Relaxed crystal structures

InGa3Sb4 (P-43m), relaxed in r2SCAN:
{"group": "P-43m", "cell": {"a": 6.242}, "sites": [["In", "1a", 0, 0, 0], ["Ga", "3c", 0, 0.5, 0.5], ["Sb", "4e", 0.2581, 0.2581, 0.2581]]}

Hf2Pt2InSb (I-42d), relaxed in r2SCAN:
{"group": "I-42d", "cell": {"a": 6.342, "c": 12.727}, "sites": [["In", "4a", 0, 0, 0], ["Sb", "4b", 0, 0, 0.5], ["Hf", "8c", 0, 0, 0.2451], ["Pt", "8d", 0.2553, 0.25, 0.125]]}

Ta2Ir2InSb (I-42d), relaxed in r2SCAN:
{"group": "I-42d", "cell": {"a": 6.189, "c": 12.403}, "sites": [["In", "4a", 0, 0, 0], ["Sb", "4b", 0, 0, 0.5], ["Ta", "8c", 0, 0, 0.2462], ["Ir", "8d", 0.2588, 0.25, 0.125]]}

Hf2Pt2InAs (I-42d), relaxed in r2SCAN:
{"group": "I-42d", "cell": {"a": 6.231, "c": 12.586}, "sites": [["In", "4a", 0, 0, 0], ["As", "4b", 0, 0, 0.5], ["Hf", "8c", 0, 0, 0.2458], ["Pt", "8d", 0.2613, 0.25, 0.125]]}

LiInSi (F-43m), relaxed in r2SCAN:
{"group": "F-43m", "cell": {"a": 6.233}, "sites": [["In", "4a", 0, 0, 0], ["Li", "4b", 0.5, 0.5, 0.5], ["Si", "4c", 0.25, 0.25, 0.25]]}

Li2In3Si2Sb (Imm2), relaxed in r2SCAN:
{"group": "Imm2", "cell": {"a": 13.521, "b": 4.455, "c": 6.343}, "sites": [["Sb", "2a", 0, 0, 0], ["Si", "4c", 0.3326, 0, 0.009], ["In", "2b", 0, 0.5, 0.2899], ["In", "4c", 0.177, 0, 0.7438], ["Li", "4c", 0.1707, 0, 0.2629]]}

Li2In3Si2As (Imm2), relaxed in r2SCAN:
{"group": "Imm2", "cell": {"a": 13.145, "b": 4.4, "c": 6.197}, "sites": [["As", "2a", 0, 0, 0], ["Si", "4c", 0.3338, 0, 0.0018], ["In", "2b", 0, 0.5, 0.2608], ["In", "4c", 0.1686, 0, 0.7438], ["Li", "4c", 0.1664, 0, 0.2489]]}

Li2In2AlGe2As (Imm2), relaxed in r2SCANh:
{"group": "Imm2", "cell": {"a": 12.908, "b": 4.341, "c": 6.126}, "sites": [["As", "2a", 0, 0, 0], ["Ge", "4c", 0.342, 0, 0.9673], ["Al", "2b", 0, 0.5, 0.2293], ["In", "4c", 0.1641, 0, 0.7211], ["Li", "4c", 0.1721, 0, 0.2224]]}

Li2In2AlGe2As (Imm2), relaxed in r2SCAN:
{"group": "Imm2", "cell": {"a": 12.932, "b": 4.347, "c": 6.153}, "sites": [["As", "2a", 0, 0, 0], ["Ge", "4c", 0.342, 0, 0.967], ["Al", "2b", 0, 0.5, 0.2292], ["In", "4c", 0.1641, 0, 0.721], ["Li", "4c", 0.1723, 0, 0.2223]]}

Li2In2AlGe2As (Cc), relaxed in r2SCAN:
{"group": "Cc", "cell": {"a": 7.51, "b": 12.932, "c": 7.525, "beta": 109.07}, "sites": [["As", "4a", 0.985, 0.0735, 0.985], ["Ge", "4a", 0.0084, 0.416, 0.0114], ["Ge", "4a", 0.9905, 0.7609, 0.0081], ["Al", "4a", 0.3684, 0.42, 0.124], ["In", "4a", 0.3713, 0.0833, 0.1342], ["In", "4a", 0.3682, 0.7482, 0.1315], ["Li", "4a", 0.613, 0.0882, 0.8812], ["Li", "4a", 0.6176, 0.7461, 0.8805]]}

Li2In2AlGe2As (Cmc21), relaxed in r2SCAN:
{"group": "Cmc2_1", "cell": {"a": 12.967, "b": 7.459, "c": 7.084}, "sites": [["As", "4a", 0, 0.3566, 0.36], ["Ge", "8b", 0.339, 0.3206, 0.3921], ["Al", "4a", 0, 0.3289, -0.0005], ["In", "8b", 0.3424, 0.3405, 0.01], ["Li", "8b", 0.3229, -0.007, 0.2438]]}
